Relaxed surfaces of Hf2O6YRb (P21/c)

Miller indices refer to the conventional cell with roughly a = 17.9 Å, b = 5.5 Å, c = 5.7 Å, beta = 92.4°. A slab's termination, or an adsorbate's site, needn't be the most stable one. Unless it was free, the lattice is the bulk crystal's, which may come from another functional.

A (100) slab (8 Hf, 24 O, 4 Rb and 4 Y atoms), relaxed in r2SCAN+rVV10:
40
Lattice="5.4315 0 0 0 5.6269 0 0 0 31.975" pbc="T T F"
Rb 5.339 1.079 7.947
Rb 2.809 3.893 7.947
O 2.539 1.07 8.557
O 0.177 3.883 8.557
Hf 2.743 1.154 10.432
Hf 5.404 3.968 10.432
O 4.496 0.187 10.595
O 3.651 3 10.595
O 1.118 2.37 11.221
O 1.597 5.184 11.221
Y 0.108 0.831 12.562
Y 2.607 3.644 12.562
O 3.414 1.48 12.899
O 4.733 4.293 12.899
O 1.123 2.374 14.072
O 1.593 5.187 14.072
Hf 2.738 1.086 14.752
Hf 5.409 3.899 14.752
O 4.509 0.18 15.328
O 3.638 2.994 15.328
O 1.793 1.34 16.647
O 0.923 4.153 16.647
Hf 0.022 0.434 17.223
Hf 2.693 3.247 17.223
O 4.308 1.959 17.903
O 3.839 4.773 17.903
O 0.698 0.04 19.076
O 2.018 2.853 19.076
Y 2.824 0.689 19.413
Y 5.323 3.502 19.413
O 4.313 1.963 20.754
O 3.834 4.776 20.754
O 1.781 1.333 21.38
O 0.935 4.146 21.38
Hf 0.027 0.365 21.543
Hf 2.689 3.179 21.543
O 5.255 0.45 23.418
O 2.892 3.264 23.418
Rb 2.623 0.44 24.028
Rb 0.093 3.254 24.028
